Relaxed structures from a DFT study of Ti at the coincidence interface of Rh(111) with β-Si3N4(0001)

They can include metastable forms and reference structures, such as a clean host or a free molecule. Learned potentials proposed many of the starting structures, and made any amorphous part.

A periodic cell (N96Rh124Si72Ti), relaxed in r2SCAN with the first 67 atoms held:
293
Lattice="13.4368 0 0 -6.7184 11.6366 0 0 0 22.7301" pbc="T T T"
Rh 10.272 2.327 1.402
Rh 6.217 4.758 1.366
Rh -0.51 6.887 1.366
Rh 3.595 9.337 1.402
Rh -5.709 11.634 1.366
Rh -0.433 11.614 1.402
Rh -0.466 2.345 1.535
Rh 4.921 2.306 1.535
Rh 8.904 4.659 1.485
Rh 2.261 6.991 1.535
Rh -1.768 9.264 1.485
Rh 6.298 9.356 1.485
Rh 11.728 0.051 1.618
Rh 7.529 2.377 1.618
Rh 0.896 9.215 1.618
Rh 3.647 0.031 1.661
Rh 8.957 0.002 1.681
Rh 2.267 2.318 1.717
Rh -1.8 4.586 1.661
Rh 0.871 4.637 1.717
Rh 3.578 4.687 1.717
Rh -3.114 6.835 1.651
Rh 4.869 7.025 1.661
Rh 7.474 7.039 1.651
Rh -4.362 9.404 1.651
N 11.208 1.064 20.898
N 2.041 1.397 20.892
N 6.912 1.42 20.898
N 4.489 4.951 20.892
N 0.186 5.294 20.892
N 8.804 5.269 20.897
N -2.246 8.872 20.897
N 6.876 9.138 20.897
N 2.033 9.158 20.898
Si 5.164 1.6 20.961
Si -1.199 2.488 20.961
Si 9.484 3.67 20.998
Si -1.53 5.523 21.014
Si 5.545 6.323 21.014
Si 2.751 7.554 20.961
Si 5.152 9.348 20.998
Si -1.201 10.26 20.998
Si -4.018 11.432 21.014
N -2.229 3.908 21.07
N 4.496 7.736 21.07
N -2.269 11.634 21.07
N 2.239 3.881 22.198
N 8.957 0.002 22.286
Si 10.708 0.246 22.33
Si 7.87 1.396 22.33
Si 1.521 2.25 22.301
N -0.155 2.424 22.279
N 4.697 2.535 22.279
Si 4.01 4.075 22.301
Si 1.185 5.318 22.301
N 2.175 6.682 22.279
N -4.48 7.76 22.282
Si 1.574 10 22.33
N 9.006 2.753 22.417
Si 8.342 6.039 22.371
N 6.59 6.101 22.415
N -1.86 6.539 22.415
Si -2.683 8.087 22.371
Si 7.775 9.152 22.371
N 4.597 10.22 22.417
N -0.169 10.305 22.417
N -4.733 10.638 22.415
Rh 6.286 1.532 3.694
Rh 11.618 1.554 3.69
Rh 2.248 8.559 3.695
Rh 0.879 1.537 3.762
Rh 3.629 1.551 3.827
Rh 8.96 1.567 3.793
Rh -0.47 3.841 3.828
Rh 4.95 3.88 3.764
Rh 7.604 3.889 3.809
Rh 10.298 3.859 3.804
Rh -1.779 6.187 3.779
Rh 0.881 6.229 3.762
Rh 3.56 6.247 3.826
Rh 6.254 6.204 3.794
Rh 8.93 6.189 3.752
Rh -3.096 8.522 3.75
Rh -0.452 8.525 3.815
Rh 4.91 8.551 3.796
Rh 7.613 8.575 3.751
Rh -4.489 10.891 3.772
Rh -1.771 10.868 3.805
Rh 0.892 10.861 3.785
Rh 3.595 10.86 3.802
Rh 6.281 10.867 3.808
Rh 2.239 3.877 3.876
Rh -4.474 7.764 5.886
Rh 2.226 0.787 5.953
Rh 4.953 0.778 5.995
Rh 7.621 0.789 5.953
Rh 10.302 0.763 5.959
Rh 12.975 0.778 5.976
Rh 0.872 3.103 6.008
Rh 3.593 3.08 6.015
Rh 6.276 3.085 5.986
Rh 8.965 3.111 5.989
Rh 11.64 3.08 5.99
Rh -0.43 5.44 5.954
Rh 2.251 5.448 6.01
Rh 4.923 5.409 5.954
Rh 7.606 5.43 5.966
Rh 10.297 5.436 5.966
Rh -1.788 7.772 5.992
Rh 0.898 7.772 5.987
Rh 3.561 7.777 5.986
Rh 6.276 7.767 5.962
Rh -5.814 10.096 5.97
Rh -3.126 10.077 5.963
Rh -0.47 10.08 6.003
Rh 2.217 10.084 5.963
Rh 4.93 10.078 5.984
Rh 0.88 0.009 8.13
Rh 3.561 0.015 8.096
Rh 6.271 4.629 8.14
Rh -1.752 4.67 8.099
Rh 4.918 6.942 8.094
Rh -3.175 7.002 8.127
Rh -0.431 6.998 8.134
Rh 7.654 7.012 8.129
Rh -4.467 9.272 8.123
Rh 2.231 11.635 8.135
Rh 6.258 0.016 8.163
Rh 2.216 2.344 8.168
Rh 10.338 2.306 8.156
Rh 7.659 2.387 8.203
Rh 0.912 4.644 8.162
Rh 3.592 4.646 8.162
Rh 8.981 4.655 8.183
Rh 0.826 9.317 8.191
Rh 3.569 9.288 8.154
Rh 6.244 9.271 8.179
Rh 4.945 11.591 8.184
Rh -0.434 2.318 8.269
Rh 4.921 2.34 8.273
Rh 2.225 6.969 8.269
Ti -1.822 9.302 8.304
Rh 6.334 6.205 10.179
Rh -1.826 6.273 10.188
Rh -4.512 10.809 10.181
Rh 9.006 1.561 10.323
Rh 10.474 3.847 10.293
Rh 2.241 3.887 10.301
Rh 4.812 8.406 10.299
Rh 3.566 10.818 10.319
Rh 0.863 10.903 10.327
Rh -1.829 11.072 10.303
Rh 11.64 1.409 10.362
Rh 6.405 1.638 10.37
Rh 8.984 6.215 10.446
Rh -0.517 8.589 10.447
Rh 2.122 8.609 10.356
Rh 6.267 10.786 10.433
Rh 0.931 1.468 10.513
Rh 3.543 1.708 10.518
Rh -0.296 3.831 10.513
Rh 7.687 3.93 10.489
Rh 4.978 3.951 10.506
Rh 3.465 6.105 10.514
Rh 0.811 6.212 10.502
Rh 7.586 8.504 10.459
Rh -3.151 8.565 10.476
N 2.079 1.362 12.279
Si 9.313 3.685 12.329
N 4.492 4.995 12.276
N 0.144 5.271 12.275
N 8.625 5.269 12.276
Si -1.579 5.554 12.314
Si 5.597 6.347 12.312
N -2.166 8.726 12.294
N 6.973 9.266 12.289
Si 5.266 9.485 12.326
Si -1.137 10.104 12.335
Si -4.022 11.364 12.32
N 11.235 1.212 12.389
N 6.766 1.366 12.395
Si 5.076 1.553 12.374
Si -1.189 2.578 12.367
N 11.079 3.947 12.382
Si 2.824 7.5 12.367
N 4.595 7.826 12.383
N 2.138 9.056 12.387
N -2.247 11.497 12.413
N 2.238 3.877 13.584
N 2.24 11.635 13.613
Si 10.699 0.243 13.674
Si 7.875 1.383 13.678
Si 1.559 2.276 13.677
Si 3.964 4.09 13.676
Si 1.191 5.266 13.675
Si 8.231 6.162 13.705
N 8.959 7.752 13.658
Si -2.738 7.926 13.712
Si 7.943 9.174 13.713
Si 1.579 10.007 13.676
N -0.173 2.507 13.77
N 4.63 2.475 13.774
N 8.878 2.826 13.756
N -2.034 6.348 13.782
N 6.513 6.344 13.78
N 2.257 6.652 13.769
N -0.169 10.153 13.759
N 4.733 10.292 13.751
N -4.486 10.575 13.788
N 4.485 4.91 15.149
N 0.222 5.309 15.149
N 4.489 -0.001 15.163
N 11.198 1.043 15.167
N 2.008 1.416 15.151
N 6.933 1.418 15.17
Si 5.191 1.613 15.188
Si -1.2 2.453 15.185
Si 9.434 3.684 15.176
N 11.19 3.869 15.154
N 8.723 5.295 15.158
Si -1.53 5.476 15.194
Si 5.506 6.343 15.192
Si 2.724 7.568 15.184
N 4.473 7.767 15.153
N -2.232 8.787 15.163
N 2.023 9.174 15.168
N 6.942 9.185 15.163
Si 5.193 9.38 15.175
Si -1.191 10.207 15.179
Si -3.98 11.451 15.196
N 8.957 0 16.591
Si 10.704 0.192 16.598
Si 7.917 1.416 16.599
Si 1.53 2.268 16.594
N -0.221 2.442 16.621
N 4.713 2.468 16.623
N 8.94 2.85 16.626
N 2.239 3.879 16.578
Si 3.988 4.071 16.594
Si 1.198 5.298 16.594
Si 8.247 6.148 16.604
N -2.005 6.341 16.633
N 6.493 6.322 16.631
N 2.224 6.727 16.621
N -4.48 7.757 16.602
Si -2.731 7.947 16.607
Si 7.918 9.176 16.607
Si 1.533 10.028 16.598
N -0.221 10.196 16.627
N 4.716 10.226 16.624
N -4.492 10.608 16.636
N 11.211 1.027 18.045
N 2.001 1.409 18.041
N 6.941 1.439 18.047
N 4.497 4.909 18.04
N 0.218 5.321 18.04
N 8.722 5.29 18.048
N -2.225 8.789 18.049
N 2.001 9.172 18.046
N 6.936 9.195 18.05
N 4.476 -0.001 18.088
Si 5.188 1.609 18.064
Si -1.202 2.461 18.062
Si 9.449 3.688 18.073
N -2.241 3.882 18.086
Si -1.534 5.493 18.086
Si 5.523 6.339 18.085
Si 2.731 7.568 18.062
N 4.48 7.758 18.085
Si 5.185 9.367 18.073
Si -1.201 10.22 18.075
Si -3.992 11.442 18.087
N 8.957 0.001 19.508
Si 10.706 0.184 19.48
Si 7.925 1.425 19.481
Si 1.523 2.269 19.476
N -0.226 2.452 19.494
N 4.707 2.46 19.495
N 8.961 2.844 19.524
N 2.239 3.88 19.49
Si 3.992 4.067 19.476
Si 1.2 5.305 19.476
Si 8.257 6.145 19.492
N 6.508 6.318 19.532
N -2.008 6.358 19.532
N 2.234 6.728 19.494
N -4.48 7.759 19.513
Si -2.733 7.96 19.493
Si 7.909 9.171 19.493
Si 1.523 10.032 19.48
N -0.225 10.219 19.524
N 4.699 10.213 19.523
N -4.503 10.6 19.534

A periodic cell (N96Rh124Si72Ti), relaxed in r2SCAN with the first 67 atoms held:
293
Lattice="13.4368 0 0 -6.7184 11.6366 0 0 0 22.7301" pbc="T T T"
Rh 10.272 2.327 1.402
Rh 6.217 4.758 1.366
Rh -0.51 6.887 1.366
Rh 3.595 9.337 1.402
Rh -5.709 11.634 1.366
Rh -0.433 11.614 1.402
Rh -0.466 2.345 1.535
Rh 4.921 2.306 1.535
Rh 8.904 4.659 1.485
Rh 2.261 6.991 1.535
Rh -1.768 9.264 1.485
Rh 6.298 9.356 1.485
Rh 11.728 0.051 1.618
Rh 7.529 2.377 1.618
Rh 0.896 9.215 1.618
Rh 3.647 0.031 1.661
Rh 8.957 0.002 1.681
Rh 2.267 2.318 1.717
Rh -1.8 4.586 1.661
Rh 0.871 4.637 1.717
Rh 3.578 4.687 1.717
Rh -3.114 6.835 1.651
Rh 4.869 7.025 1.661
Rh 7.474 7.039 1.651
Rh -4.362 9.404 1.651
N 11.208 1.064 20.898
N 2.041 1.397 20.892
N 6.912 1.42 20.898
N 4.489 4.951 20.892
N 0.186 5.294 20.892
N 8.804 5.269 20.897
N -2.246 8.872 20.897
N 6.876 9.138 20.897
N 2.033 9.158 20.898
Si 5.164 1.6 20.961
Si -1.199 2.488 20.961
Si 9.484 3.67 20.998
Si -1.53 5.523 21.014
Si 5.545 6.323 21.014
Si 2.751 7.554 20.961
Si 5.152 9.348 20.998
Si -1.201 10.26 20.998
Si -4.018 11.432 21.014
N -2.229 3.908 21.07
N 4.496 7.736 21.07
N -2.269 11.634 21.07
N 2.239 3.881 22.198
N 8.957 0.002 22.286
Si 10.708 0.246 22.33
Si 7.87 1.396 22.33
Si 1.521 2.25 22.301
N -0.155 2.424 22.279
N 4.697 2.535 22.279
Si 4.01 4.075 22.301
Si 1.185 5.318 22.301
N 2.175 6.682 22.279
N -4.48 7.76 22.282
Si 1.574 10 22.33
N 9.006 2.753 22.417
Si 8.342 6.039 22.371
N 6.59 6.101 22.415
N -1.86 6.539 22.415
Si -2.683 8.087 22.371
Si 7.775 9.152 22.371
N 4.597 10.22 22.417
N -0.169 10.305 22.417
N -4.733 10.638 22.415
Rh 6.281 1.534 3.694
Rh 11.621 1.551 3.692
Rh 4.971 3.887 3.737
Rh -3.105 8.517 3.748
Rh 2.249 8.556 3.692
Rh 7.609 8.571 3.748
Rh 0.887 1.538 3.77
Rh 3.625 1.56 3.829
Rh 8.955 1.563 3.796
Rh -0.486 3.843 3.806
Rh 7.608 3.889 3.808
Rh 10.293 3.858 3.804
Rh -1.781 6.193 3.796
Rh 0.884 6.221 3.765
Rh 3.559 6.242 3.831
Rh 6.254 6.206 3.798
Rh 8.927 6.185 3.752
Rh -0.451 8.518 3.808
Rh 4.91 8.549 3.798
Rh -4.474 10.873 3.778
Rh -1.776 10.869 3.805
Rh 0.883 10.853 3.797
Rh 3.593 10.857 3.803
Rh 6.284 10.868 3.812
Rh 2.241 3.874 3.882
Rh -4.482 7.76 5.884
Rh 2.224 0.793 5.957
Rh 4.943 0.788 5.987
Rh 7.618 0.788 5.954
Rh 10.311 0.764 5.957
Rh 12.981 0.781 5.984
Rh 0.89 3.098 6.04
Rh 3.578 3.083 6.028
Rh 6.271 3.085 5.984
Rh 8.965 3.114 5.986
Rh 11.646 3.075 5.995
Rh -0.425 5.429 5.958
Rh 2.253 5.437 6.02
Rh 4.92 5.403 5.956
Rh 7.6 5.423 5.969
Rh 10.298 5.427 5.966
Rh -1.789 7.75 5.961
Rh 0.903 7.764 5.981
Rh 3.563 7.771 5.988
Rh 6.277 7.764 5.957
Rh -5.82 10.094 5.972
Rh -3.135 10.08 5.968
Rh -0.461 10.085 5.99
Rh 2.222 10.079 5.957
Rh 4.932 10.075 5.995
Rh 0.877 0.021 8.133
Rh 3.555 0.036 8.096
Rh 6.268 4.621 8.134
Rh -1.75 4.664 8.101
Rh -3.18 6.998 8.132
Rh -0.448 7.014 8.138
Rh 4.931 6.961 8.095
Rh 7.653 7.001 8.13
Rh -4.476 9.267 8.129
Rh 2.239 11.632 8.134
Rh 6.27 0.041 8.152
Rh 10.308 2.305 8.159
Rh 7.67 2.364 8.191
Rh 3.585 4.635 8.174
Rh 0.908 4.656 8.174
Rh 8.991 4.671 8.18
Rh 6.254 9.248 8.182
Rh -1.812 9.306 8.18
Rh 0.843 9.316 8.193
Rh 3.542 9.286 8.158
Rh 4.95 11.585 8.198
Rh -0.433 2.323 8.269
Ti 2.208 2.339 8.256
Rh 4.921 2.341 8.26
Rh 2.226 6.965 8.268
Rh 6.329 6.19 10.18
Rh -1.829 6.261 10.183
Rh -4.518 10.804 10.179
Rh 9.003 1.549 10.333
Rh 10.471 3.837 10.297
Rh 2.242 3.86 10.323
Rh 4.806 8.399 10.3
Rh 3.565 10.809 10.327
Rh 0.864 10.891 10.321
Rh -1.835 11.006 10.289
Rh 11.631 1.398 10.364
Rh 6.399 1.61 10.362
Rh 2.112 8.595 10.364
Rh 6.26 10.766 10.445
Rh 0.935 1.47 10.486
Rh 3.53 1.653 10.458
Rh -0.296 3.823 10.522
Rh 4.963 3.919 10.523
Rh 7.68 3.906 10.451
Rh 3.474 6.093 10.517
Rh 0.806 6.208 10.499
Rh 8.983 6.207 10.459
Rh 7.593 8.494 10.468
Rh -3.155 8.559 10.471
Rh -0.513 8.568 10.456
N 2.071 1.369 12.284
Si 9.305 3.697 12.327
N 4.488 5 12.276
N 0.141 5.27 12.276
N 8.636 5.283 12.288
Si -1.582 5.558 12.316
Si 5.6 6.346 12.313
N -2.176 8.732 12.293
N 6.97 9.28 12.285
Si 5.259 9.484 12.329
Si -1.137 10.106 12.328
Si -4.024 11.38 12.314
N 11.244 1.208 12.393
N 6.787 1.36 12.391
Si 5.105 1.573 12.363
Si -1.196 2.584 12.372
N 11.074 3.95 12.385
Si 2.829 7.501 12.37
N 4.598 7.825 12.386
N 2.152 9.062 12.389
N -2.24 11.521 12.367
N 8.963 0 13.619
N 2.238 3.88 13.586
Si 10.703 0.244 13.679
Si 7.886 1.386 13.68
Si 1.556 2.278 13.676
Si 3.963 4.094 13.676
Si 1.19 5.268 13.676
Si 8.233 6.171 13.712
N -4.48 7.761 13.665
Si -2.742 7.93 13.714
Si 7.944 9.185 13.71
Si 1.58 10.01 13.676
N -0.175 2.514 13.772
N 4.639 2.481 13.762
N 8.878 2.833 13.755
N 6.514 6.346 13.782
N -2.035 6.353 13.783
N 2.255 6.655 13.77
N -0.171 10.157 13.753
N 4.732 10.293 13.755
N -4.475 10.581 13.781
N 4.485 4.912 15.149
N 4.491 0.003 15.152
N 11.2 1.045 15.17
N 2.009 1.42 15.151
N 6.936 1.421 15.168
Si 5.194 1.616 15.182
Si -1.2 2.457 15.187
Si 9.434 3.689 15.177
N 11.191 3.873 15.156
N 0.222 5.312 15.15
N 8.725 5.3 15.162
Si -1.53 5.48 15.194
Si 5.507 6.345 15.193
Si 2.723 7.571 15.185
N 4.473 7.77 15.155
N -2.231 8.79 15.164
N 2.021 9.176 15.168
N 6.943 9.193 15.161
Si 5.194 9.382 15.177
Si -1.19 10.209 15.176
Si -3.978 11.456 15.193
N 8.958 0.002 16.592
Si 10.704 0.194 16.599
Si 7.918 1.418 16.599
Si 1.53 2.27 16.595
N -0.22 2.445 16.623
N 4.714 2.469 16.618
N 8.941 2.853 16.625
N 2.239 3.881 16.579
Si 3.988 4.072 16.593
Si 1.198 5.3 16.594
Si 8.248 6.151 16.607
N -2.005 6.344 16.634
N 6.493 6.325 16.632
N 2.225 6.729 16.622
N -4.479 7.76 16.604
Si -2.731 7.95 16.608
Si 7.919 9.18 16.606
Si 1.533 10.03 16.598
N -0.221 10.199 16.625
N 4.716 10.228 16.625
N -4.489 10.611 16.632
N 11.212 1.028 18.046
N 2.001 1.41 18.04
N 6.942 1.441 18.046
N 4.498 4.91 18.04
N 0.218 5.322 18.04
N 8.722 5.291 18.049
N 2.001 9.173 18.046
N 6.937 9.198 18.049
N 4.477 0.001 18.085
Si 5.188 1.61 18.061
Si -1.202 2.462 18.063
Si 9.45 3.689 18.074
N -2.241 3.883 18.087
Si -1.534 5.495 18.086
Si 5.523 6.341 18.085
Si 2.731 7.57 18.062
N 4.48 7.759 18.086
N -2.224 8.791 18.05
Si 5.186 9.368 18.073
Si -1.2 10.222 18.073
Si -3.991 11.444 18.085
N 8.957 0.002 19.509
Si 10.706 0.184 19.481
Si 7.925 1.425 19.481
Si 1.524 2.269 19.476
N -0.226 2.453 19.495
N 4.708 2.46 19.493
N 8.961 2.845 19.524
N 2.239 3.881 19.49
Si 3.992 4.067 19.476
Si 1.201 5.306 19.476
Si 8.257 6.146 19.493
N 6.508 6.319 19.532
N -2.008 6.359 19.533
N 2.234 6.729 19.494
N -4.48 7.76 19.514
Si -2.733 7.961 19.493
Si 7.909 9.172 19.492
Si 1.523 10.033 19.48
N -0.225 10.221 19.524
N 4.699 10.213 19.524
N -4.503 10.601 19.532

A periodic cell (N96Rh125Si72Ti), relaxed in r2SCAN with the first 67 atoms held:
294
Lattice="13.4368 0 0 -6.7184 11.6366 0 0 0 22.7301" pbc="T T T"
Rh 10.272 2.327 1.402
Rh 6.217 4.758 1.366
Rh -0.51 6.887 1.366
Rh 3.595 9.337 1.402
Rh -5.709 11.634 1.366
Rh -0.433 11.614 1.402
Rh -0.466 2.345 1.535
Rh 4.921 2.306 1.535
Rh 8.904 4.659 1.485
Rh 2.261 6.991 1.535
Rh -1.768 9.264 1.485
Rh 6.298 9.356 1.485
Rh 11.728 0.051 1.618
Rh 7.529 2.377 1.618
Rh 0.896 9.215 1.618
Rh 3.647 0.031 1.661
Rh 8.957 0.002 1.681
Rh 2.267 2.318 1.717
Rh -1.8 4.586 1.661
Rh 0.871 4.637 1.717
Rh 3.578 4.687 1.717
Rh -3.114 6.835 1.651
Rh 4.869 7.025 1.661
Rh 7.474 7.039 1.651
Rh -4.362 9.404 1.651
N 11.208 1.064 20.898
N 2.041 1.397 20.892
N 6.912 1.42 20.898
N 4.489 4.951 20.892
N 0.186 5.294 20.892
N 8.804 5.269 20.897
N -2.246 8.872 20.897
N 6.876 9.138 20.897
N 2.033 9.158 20.898
Si 5.164 1.6 20.961
Si -1.199 2.488 20.961
Si 9.484 3.67 20.998
Si -1.53 5.523 21.014
Si 5.545 6.323 21.014
Si 2.751 7.554 20.961
Si 5.152 9.348 20.998
Si -1.201 10.26 20.998
Si -4.018 11.432 21.014
N -2.229 3.908 21.07
N 4.496 7.736 21.07
N -2.269 11.634 21.07
N 2.239 3.881 22.198
N 8.957 0.002 22.286
Si 10.708 0.246 22.33
Si 7.87 1.396 22.33
Si 1.521 2.25 22.301
N -0.155 2.424 22.279
N 4.697 2.535 22.279
Si 4.01 4.075 22.301
Si 1.185 5.318 22.301
N 2.175 6.682 22.279
N -4.48 7.76 22.282
Si 1.574 10 22.33
N 9.006 2.753 22.417
Si 8.342 6.039 22.371
N 6.59 6.101 22.415
N -1.86 6.539 22.415
Si -2.683 8.087 22.371
Si 7.775 9.152 22.371
N 4.597 10.22 22.417
N -0.169 10.305 22.417
N -4.733 10.638 22.415
Rh 6.284 1.538 3.687
Rh 11.616 1.559 3.683
Rh -3.103 8.52 3.746
Rh 2.248 8.561 3.69
Rh 7.61 8.576 3.749
Rh 0.881 1.538 3.761
Rh 3.629 1.554 3.811
Rh 8.955 1.57 3.79
Rh -0.472 3.843 3.823
Rh 4.949 3.884 3.76
Rh 7.601 3.897 3.798
Rh 10.297 3.866 3.801
Rh -1.781 6.196 3.79
Rh 0.881 6.229 3.759
Rh 6.255 6.208 3.789
Rh 8.927 6.191 3.752
Rh 3.558 6.251 3.82
Rh -0.453 8.522 3.803
Rh 4.907 8.556 3.785
Rh -4.476 10.881 3.79
Rh -1.776 10.868 3.797
Rh 0.881 10.858 3.791
Rh 3.591 10.863 3.791
Rh 6.285 10.869 3.8
Rh 2.234 3.881 3.867
Rh 2.226 0.795 5.945
Rh 7.619 0.798 5.942
Rh 10.298 0.783 5.934
Rh 4.923 5.418 5.943
Rh -4.481 7.768 5.886
Rh 6.272 7.762 5.938
Rh 2.217 10.089 5.948
Rh 4.951 0.79 5.965
Rh 12.973 0.793 5.958
Rh 0.871 3.113 6.011
Rh 3.596 3.095 5.976
Rh 6.276 3.098 5.978
Rh 8.96 3.133 5.973
Rh 11.642 3.091 5.992
Rh -3.14 5.444 5.965
Rh -0.429 5.445 5.951
Rh 7.607 5.442 5.967
Rh 2.252 5.453 5.999
Rh -1.787 7.759 5.967
Rh 0.904 7.772 5.976
Rh 3.564 7.779 5.976
Rh -5.823 10.1 5.969
Rh -3.137 10.085 5.962
Rh -0.463 10.089 5.978
Rh 4.924 10.083 5.967
Rh 0.861 0.019 8.124
Rh 3.546 0.032 8.096
Rh 6.271 0.045 8.135
Rh 8.951 0.016 8.117
Rh 2.234 2.329 8.14
Rh 10.326 2.332 8.143
Rh 3.594 4.646 8.143
Rh 6.277 4.645 8.13
Rh -1.75 4.683 8.101
Rh 4.921 6.949 8.086
Rh -3.18 7.021 8.141
Rh -0.429 7.002 8.132
Rh 7.649 7.033 8.141
Rh -4.482 9.292 8.148
Rh 3.551 9.303 8.132
Rh 6.254 9.272 8.133
Rh 4.906 11.63 8.107
Rh 4.956 2.359 8.197
Rh 7.655 2.39 8.167
Rh 0.91 4.672 8.161
Rh 8.996 4.692 8.178
Rh -1.826 9.342 8.175
Rh 0.845 9.326 8.172
Rh -0.422 2.339 8.267
Rh 2.23 6.973 8.262
Rh 6.335 6.21 10.18
Rh -1.823 6.282 10.195
Rh -4.543 10.821 10.234
Rh 6.414 1.625 10.337
Rh 9.009 1.575 10.307
Rh 3.629 1.662 10.334
Rh 2.269 3.84 10.282
Rh 10.484 3.851 10.298
Rh 4.815 8.418 10.281
Rh 3.535 10.845 10.29
Rh 6.178 10.818 10.306
Rh 0.866 10.903 10.305
Rh -1.842 11.003 10.288
Rh 11.612 1.439 10.359
Rh 7.686 3.926 10.447
Rh -0.49 8.584 10.398
Rh 2.124 8.618 10.356
Rh -0.276 3.846 10.516
Rh 4.983 3.924 10.517
Rh 3.476 6.087 10.485
Rh 0.821 6.229 10.521
Rh 8.983 6.223 10.461
Rh -3.156 8.564 10.481
Rh 7.568 8.566 10.499
Rh 0.955 1.505 10.567
Si 5.08 1.589 12.318
Si -1.129 2.628 12.348
Si 9.3 3.665 12.307
N 4.495 4.955 12.282
N 0.14 5.252 12.284
N 8.634 5.252 12.285
Si -1.586 5.535 12.309
Si 5.602 6.295 12.306
Si 2.8 7.461 12.342
N -2.231 8.756 12.333
Si 5.241 9.375 12.301
Si -1.126 10.072 12.31
Si -3.949 11.339 12.334
N 6.773 1.388 12.377
N 11.072 3.909 12.407
N 4.579 7.756 12.39
N 2.195 9.052 12.398
N 6.963 9.313 12.434
N -2.212 11.519 12.392
N 11.611 1.031 12.451
N 1.761 1.15 12.483
Ti 6.768 11.545 12.499
N 8.986 0.001 13.583
N 2.24 3.851 13.592
Si 10.708 0.241 13.699
Si 7.873 1.381 13.659
N 8.91 2.796 13.749
Si 3.967 4.069 13.677
Si 1.188 5.25 13.677
Si 8.23 6.121 13.712
N 8.972 7.7 13.7
Si -2.732 7.904 13.725
Si 1.589 9.995 13.66
N -0.16 10.142 13.746
N 4.858 10.327 13.736
Si 1.546 2.279 13.772
N 4.606 2.445 13.759
N -0.176 2.527 13.822
N -2.024 6.331 13.785
N 6.516 6.327 13.781
N 2.25 6.635 13.768
Si 7.964 9.085 13.794
N -4.541 10.568 13.814
N 4.484 4.898 15.148
N 4.477 7.766 15.146
N 11.204 1.038 15.182
N 2.006 1.401 15.212
N 6.933 1.405 15.156
Si 5.187 1.593 15.171
Si -1.21 2.468 15.22
Si 9.435 3.668 15.178
N 11.185 3.868 15.176
N 0.225 5.293 15.156
N 8.713 5.266 15.168
Si -1.525 5.471 15.199
Si 5.508 6.33 15.189
Si 2.724 7.562 15.174
N -2.231 8.773 15.172
N 2.04 9.179 15.16
N 6.957 9.153 15.222
Si 5.22 9.361 15.198
Si -1.186 10.189 15.169
Si -3.981 11.437 15.232
N -2.236 11.612 15.155
Si 10.7 0.186 16.613
Si 7.914 1.408 16.594
Si 1.529 2.268 16.639
N -0.222 2.44 16.645
N 4.714 2.454 16.611
N 8.943 2.835 16.626
N 2.24 3.873 16.587
Si 3.992 4.059 16.595
Si 1.201 5.295 16.599
Si 8.246 6.132 16.609
N -1.999 6.334 16.637
N 6.492 6.314 16.63
N 2.226 6.727 16.616
N 8.965 7.74 16.62
Si -2.724 7.936 16.618
Si 1.534 10.021 16.595
N -0.218 10.187 16.62
N 4.725 10.224 16.625
N 2.239 11.63 16.582
Si 7.931 9.156 16.655
N -4.488 10.593 16.663
N 6.942 1.433 18.042
N 4.5 4.901 18.038
N 0.22 5.318 18.043
N 2.004 9.17 18.042
N 11.209 1.022 18.052
N 2.003 1.402 18.066
Si 5.19 1.605 18.06
Si -1.207 2.458 18.079
Si 9.447 3.679 18.076
N 11.193 3.877 18.093
N 8.718 5.279 18.051
Si -1.532 5.487 18.091
Si 5.524 6.333 18.085
Si 2.731 7.566 18.06
N 4.482 7.753 18.081
N -2.22 8.784 18.053
N 6.936 9.187 18.074
Si 5.186 9.361 18.083
Si -1.197 10.215 18.073
Si -3.985 11.437 18.106
N -2.238 11.631 18.086
Si 10.702 0.182 19.488
Si 7.923 1.421 19.482
Si 1.524 2.272 19.491
N -0.225 2.453 19.5
N 4.709 2.457 19.49
N 8.961 2.839 19.524
N 2.239 3.88 19.49
Si 3.993 4.064 19.479
Si 1.202 5.305 19.48
Si 8.257 6.141 19.494
N 6.508 6.316 19.53
N -2.007 6.356 19.532
N 2.236 6.728 19.491
N -4.477 7.754 19.515
Si -2.73 7.957 19.498
Si 7.913 9.165 19.509
Si 1.523 10.028 19.481
N -0.224 10.217 19.521
N 4.695 10.211 19.524
N -4.499 10.592 19.542
N 2.237 11.635 19.504
